Orthorhombic Li2RaGeTe2Se2 from first principles

This crystal was modelled from Li2RaGeSe4 (I-42m; itself a constructed crystal) by replacing 50% of the Se by Te in an ordered pattern.

VASP relaxed the cell in HSE06, with PBE PAW potentials (Li_sv, Ge_d, Se, Te_GW, Ra_sv), a 520 eV cutoff, Gaussian smearing of 0.02 eV, 25% exact exchange screened at 0.2 1/Å, and energies, forces and stresses corrected to twice the k-points along each axis by r2SCAN's change. A copy was also relaxed with r2SCAN (VASP).

Computing times, on virtual CPUs of a shared Intel Xeon server
Method | k-points | One run
HSE06 (VASP) | 3×3×3 | 4.9 min on 6 CPUs
r2SCAN (VASP) | 5×5×5 | 6.8 min on 1 CPU
LAK (VASP) | 5×5×5 | 5.7 min on 1 CPU
MS0 (VASP) | 5×5×5 | 5.9 min on 1 CPU
PBE0-1/3 (VASP) | 3×3×3 | 2.7 min on 8 CPUs
One run is the wall time to compute the 8-atom cell from scratch, at fixed geometry with those k-points, plus any analysis of its bands, orbitals and charges, which differs between methods. Semilocal runs correct the energies, forces and stresses of HSE06 (VASP) for a coarse k-mesh, and a single run's time leaves them out.

Spin-orbit coupling is left out of the properties listed below, though the crystal holds Ra and Te. The HSE06 k-mesh is coarse, which can put its gap about 0.05 eV off.

Band gap (eV): HSE06 gives 1.77, r2SCAN gives 1.26
Formation energy (eV/atom): HSE06 gives −1.113, r2SCAN gives −1.153
Volume per atom (Å³): HSE06 gives 29.91, r2SCAN gives 30.09

In HSE06 the gap is direct. PBE0-1/3 typically makes a semiconductor's gap 1.1 eV too wide. The hybrid PBE0-1/3 in the program VASP disagrees on the band gap, giving 3.01 eV. PBEsol in the program VASP disagrees on the band gap, giving 0.73 eV.

At 0 K, the machine-learned potential PET-MAD-S 1.6 finds no imaginary vibration in a supercell of 64 atoms. Its HSE06 energy of mixing from Li2RaGeSe4 and Li2RaGeTe4 in the I-42m structure is +15 meV/atom.

{"space_group": "Fmm2 (No. 42)", "abc_angstrom": [10.083, 10.678, 8.891], "angles": [90, 90, 90], "sites": [["Li", "8b", 0.25, 0.25, 0.274], ["Ge", "4a", 0, 0, 0.4832], ["Se", "8d", 0.1913, 0, 0.3305], ["Te", "8c", 0, 0.3051, 0.1539], ["Ra", "4a", 0, 0, 0]]}